Relaxed structures: P63mc CdS(10-10) on P21 Te2O5(10-1)

4 cells of CdS(10-10) on 3 of Te2O5(10-1), with [1-210] along [101]; the film is strained by +3.9% and +0.1% in the plane and −2.1% along its normal. The learned potential PET-MAD placed the film on the substrate, for up to three pairs of terminations. DFT then relaxed up to 6 Å on each side of the interface, with the rest of the substrate held and the rest of the film rigid, and the same atoms of each slab alone.

The interface (48 Cd, 120 O, 48 S and 48 Te atoms), relaxed in r2SCAN+rVV10:
264
Lattice="0 8.3112 0 -14.0423 0 0 0 0 53.76" pbc="T T F"
O -10.282 1.357 6.892
O -5.601 1.357 6.892
O -0.921 1.357 6.892
O -10.734 6.88 7.404
O -6.053 6.88 7.404
O -1.373 6.88 7.404
Te -9.463 5.398 8.001
Te -4.783 5.398 8.001
Te -0.102 5.398 8.001
Te -9.876 0.156 8.146
Te -5.196 0.156 8.146
Te -0.515 0.156 8.146
O -13.217 7.078 8.446
O -8.536 7.078 8.446
O -3.855 7.078 8.446
O -12.45 4.603 8.65
O -7.769 4.603 8.65
O -3.088 4.603 8.65
O -13.224 1.357 8.972
O -8.544 1.357 8.972
O -3.863 1.357 8.972
O -10.889 0.047 9.752
O -6.208 0.047 9.752
O -1.527 0.047 9.752
O -10.103 5.278 9.848
O -5.422 5.278 9.848
O -0.742 5.278 9.848
O -11.181 2.749 9.944
O -6.5 2.749 9.944
O -1.819 2.749 9.944
Te -11.768 4.508 10.505
Te -7.087 4.508 10.505
Te -2.406 4.508 10.505
Te -12.19 1.221 10.585
Te -7.51 1.221 10.585
Te -2.829 1.221 10.585
O -13.06 8.001 11.228
O -8.379 8.001 11.228
O -3.698 8.001 11.228
O -13.3 2.595 11.444
O -8.619 2.595 11.444
O -3.938 2.595 11.444
O -10.991 1.174 12.137
O -6.311 1.174 12.137
O -1.63 1.174 12.137
O -10.682 4.062 12.289
O -6.001 4.062 12.289
O -1.32 4.062 12.289
Te -9.866 2.538 13.008
Te -5.185 2.538 13.008
Te -0.505 2.538 13.008
Te -14.033 7.54 12.979
Te -9.352 7.54 12.979
Te -4.672 7.54 12.979
O -13.604 0.985 13.606
O -8.923 0.985 13.606
O -4.242 0.985 13.606
O -12.39 6.898 13.601
O -7.709 6.898 13.601
O -3.029 6.898 13.601
O -13.332 3.644 13.976
O -8.651 3.644 13.976
O -3.97 3.644 13.976
O -10.992 2.309 14.554
O -6.311 2.309 14.554
O -1.63 2.309 14.554
O -11.264 4.969 14.923
O -6.583 4.969 14.923
O -1.902 4.969 14.923
O -10.05 7.367 14.929
O -5.369 7.367 14.929
O -0.688 7.367 14.929
Te -12.207 3.416 15.521
Te -7.526 3.416 15.521
Te -2.845 3.416 15.521
Te -11.693 6.725 15.55
Te -7.012 6.725 15.55
Te -2.331 6.725 15.55
O -13.058 1.897 16.172
O -8.377 1.897 16.172
O -3.696 1.897 16.172
O -13.318 4.744 16.419
O -8.637 4.744 16.419
O -3.957 4.744 16.419
O -10.978 3.344 17.038
O -6.297 3.344 17.038
O -1.616 3.344 17.038
O -10.717 6.191 17.287
O -6.036 6.191 17.287
O -1.356 6.191 17.287
Te -14.033 1.363 17.907
Te -9.352 1.363 17.907
Te -4.672 1.363 17.907
Te -9.866 4.672 17.937
Te -5.185 4.672 17.937
Te -0.505 4.672 17.937
O -12.39 0.721 18.529
O -7.709 0.721 18.529
O -3.029 0.721 18.529
O -13.604 3.119 18.535
O -8.923 3.119 18.535
O -4.242 3.119 18.535
O -13.332 5.778 18.904
O -8.651 5.778 18.904
O -3.97 5.778 18.904
O -10.992 4.443 19.482
O -6.311 4.443 19.482
O -1.63 4.443 19.482
O -10.05 1.189 19.857
O -5.369 1.189 19.857
O -0.688 1.189 19.857
O -11.264 7.102 19.852
O -6.583 7.102 19.852
O -1.902 7.102 19.852
Te -12.207 5.549 20.45
Te -7.526 5.549 20.45
Te -2.845 5.549 20.45
Te -11.693 0.547 20.479
Te -7.012 0.547 20.479
Te -2.331 0.547 20.479
O -13.062 4.006 21.023
O -3.757 4.066 21.131
O -8.306 4.016 21.207
O -13.309 6.903 21.286
O -8.678 6.858 21.37
O -3.878 6.89 21.439
O -1.55 5.398 21.897
O -11.007 5.456 22.007
O -6.248 5.559 22.01
O -1.303 8.31 22.139
O -10.784 0.022 22.235
O -6 0.082 22.261
Te -0.117 3.512 22.678
Te -4.855 3.618 22.838
Te -0.481 6.774 22.776
Te -9.933 6.815 22.9
Te -9.312 3.519 22.994
Te -5.104 6.924 23.017
O -12.5 2.736 23.28
O -3.182 2.78 23.321
O -13.526 5.218 23.33
O -8.921 5.304 23.571
O -4.276 5.265 23.603
O -7.734 2.83 23.75
O -13.316 7.85 23.791
O -8.707 8.055 23.753
O -3.882 7.955 24.008
O -1.622 6.489 24.222
O -1.621 1.038 24.471
O -6.392 6.647 24.493
O -10.981 6.668 24.509
O -0.761 3.432 24.593
O -5.283 3.209 24.854
O -10.261 3.409 24.859
O -11.503 1.006 25.037
O -6.335 0.844 25.054
Te -2.452 2.628 25.117
Te -12.024 2.802 25.176
Te -7.697 7.81 25.324
Te -12.489 7.549 25.48
Te -2.335 7.783 25.458
Te -6.906 2.6 25.658
O -8.51 0.976 26.245
O -12.855 5.481 26.221
O -3.225 0.961 26.319
O -3.176 6.41 26.288
O -8.44 6.453 26.269
O -0.629 7.82 26.373
S -12.473 5.677 27.808
Cd -9.817 5.869 27.934
Cd -9.957 1.469 28
S -12.504 1.679 27.974
S -5.832 5.819 27.977
S -5.853 1.8 28.09
Cd -3.386 5.829 28.349
Cd -3.374 1.546 28.455
Cd -13.777 7.892 28.709
S -9.2 3.684 29.033
Cd -13.593 3.622 29.122
S -2.135 3.701 29.058
Cd -6.606 7.865 29.14
Cd -6.658 3.901 29.299
S -9.161 7.839 29.337
S -2.194 7.846 29.353
S -12.827 7.873 31.349
S -12.697 3.748 31.494
Cd -10.114 3.741 31.454
Cd -3.047 3.749 31.475
S -5.698 7.903 31.536
S -5.625 3.735 31.595
Cd -10.306 7.901 31.608
Cd -3.173 7.896 31.663
S -9.197 1.666 32.645
S -2.176 1.666 32.645
S -9.197 5.822 32.645
S -2.176 5.822 32.645
Cd -13.637 1.655 32.657
Cd -6.616 1.655 32.657
Cd -13.637 5.811 32.657
Cd -6.616 5.811 32.657
S -12.706 1.663 35.027
Cd -10.127 1.658 35.014
S -5.685 1.663 35.027
Cd -3.106 1.658 35.014
S -12.706 5.818 35.027
Cd -10.127 5.814 35.014
S -5.685 5.818 35.027
Cd -3.106 5.814 35.014
Cd -13.637 3.733 36.176
S -9.197 3.744 36.165
Cd -6.616 3.733 36.176
S -2.176 3.744 36.165
Cd -13.637 7.888 36.176
S -9.197 7.9 36.165
Cd -6.616 7.888 36.176
S -2.176 7.9 36.165
S -12.706 3.74 38.546
Cd -10.127 3.736 38.534
S -5.685 3.74 38.546
Cd -3.106 3.736 38.534
S -12.706 7.896 38.546
Cd -10.127 7.892 38.534
S -5.685 7.896 38.546
Cd -3.106 7.892 38.534
Cd -13.637 1.655 39.696
S -9.197 1.666 39.684
Cd -6.616 1.655 39.696
S -2.176 1.666 39.684
Cd -13.637 5.811 39.696
S -9.197 5.822 39.684
Cd -6.616 5.811 39.696
S -2.176 5.822 39.684
S -12.706 1.663 42.066
Cd -10.127 1.658 42.053
S -5.685 1.663 42.066
Cd -3.106 1.658 42.053
S -12.706 5.818 42.066
Cd -10.127 5.814 42.053
S -5.685 5.818 42.066
Cd -3.106 5.814 42.053
Cd -13.685 3.739 43.149
Cd -6.663 3.739 43.149
Cd -13.685 7.895 43.149
Cd -6.663 7.895 43.149
S -9.229 3.738 43.216
S -2.208 3.738 43.216
S -9.229 7.894 43.216
S -2.208 7.894 43.216
S -12.799 3.741 45.569
Cd -10.163 3.739 45.648
S -5.778 3.741 45.569
Cd -3.142 3.739 45.648
S -12.799 7.896 45.569
Cd -10.163 7.895 45.648
S -5.778 7.896 45.569
Cd -3.142 7.895 45.648
Cd -7.085 1.662 46.128
Cd -0.064 1.662 46.128
Cd -7.085 5.818 46.128
Cd -0.064 5.818 46.128
S -9.398 1.661 46.825
S -2.377 1.661 46.825
S -9.398 5.817 46.825
S -2.377 5.817 46.825

The strained slab of P63mc CdS(10-10) alone (48 Cd and 48 S atoms), relaxed in r2SCAN+rVV10:
96
Lattice="0 8.3112 0 -14.0423 0 0 0 0 32" pbc="T T F"
S -12.902 1.629 6.532
S -5.882 1.63 6.534
S -12.901 5.784 6.534
S -5.881 5.785 6.535
Cd -10.588 1.631 7.229
Cd -3.568 1.631 7.229
Cd -10.589 5.786 7.23
Cd -3.568 5.787 7.229
Cd -13.671 3.706 7.705
Cd -6.649 3.707 7.706
Cd -13.67 7.862 7.706
Cd -6.651 7.863 7.706
S -9.285 3.709 7.786
S -2.264 3.709 7.786
S -9.286 7.867 7.786
S -2.263 7.866 7.787
S -12.74 3.703 10.141
S -5.718 3.703 10.142
S -12.739 7.859 10.142
S -5.717 7.858 10.141
Cd -10.174 3.71 10.204
Cd -3.152 3.71 10.203
Cd -10.173 7.866 10.204
Cd -3.152 7.865 10.204
Cd -13.636 1.622 11.3
S -9.195 1.633 11.288
Cd -6.615 1.622 11.3
S -2.174 1.633 11.288
Cd -13.636 5.778 11.3
S -9.195 5.789 11.288
Cd -6.615 5.778 11.3
S -2.174 5.789 11.288
S -12.705 1.63 13.67
Cd -10.125 1.625 13.657
S -5.684 1.63 13.67
Cd -3.104 1.625 13.657
S -12.705 5.785 13.67
Cd -10.125 5.781 13.657
S -5.684 5.785 13.67
Cd -3.104 5.781 13.657
Cd -13.636 3.7 14.819
S -9.195 3.711 14.808
Cd -6.615 3.7 14.819
S -2.174 3.711 14.808
Cd -13.636 7.855 14.819
S -9.195 7.867 14.808
Cd -6.615 7.855 14.819
S -2.174 7.867 14.808
S -12.705 3.707 17.189
Cd -10.125 3.703 17.177
S -5.684 3.707 17.189
Cd -3.104 3.703 17.177
S -12.705 7.863 17.189
Cd -10.125 7.859 17.177
S -5.684 7.863 17.189
Cd -3.104 7.859 17.177
Cd -13.636 1.622 18.339
S -9.195 1.633 18.327
Cd -6.615 1.622 18.339
S -2.174 1.633 18.327
Cd -13.636 5.778 18.339
S -9.195 5.789 18.327
Cd -6.615 5.778 18.339
S -2.174 5.789 18.327
S -12.705 1.63 20.709
Cd -10.125 1.625 20.696
S -5.684 1.63 20.709
Cd -3.104 1.625 20.696
S -12.705 5.785 20.709
Cd -10.125 5.781 20.696
S -5.684 5.785 20.709
Cd -3.104 5.781 20.696
Cd -13.683 3.706 21.792
Cd -6.662 3.706 21.792
Cd -13.683 7.862 21.792
Cd -6.662 7.862 21.792
S -9.228 3.705 21.859
S -2.207 3.705 21.859
S -9.228 7.861 21.859
S -2.207 7.861 21.859
S -12.797 3.708 24.212
S -5.776 3.708 24.212
S -12.797 7.864 24.212
S -5.776 7.864 24.212
Cd -10.162 3.706 24.291
Cd -3.141 3.706 24.291
Cd -10.162 7.862 24.291
Cd -3.141 7.862 24.291
Cd -7.084 1.629 24.77
Cd -0.063 1.629 24.77
Cd -7.084 5.785 24.77
Cd -0.063 5.785 24.77
S -9.396 1.628 25.468
S -2.375 1.628 25.468
S -9.396 5.784 25.468
S -2.375 5.784 25.468
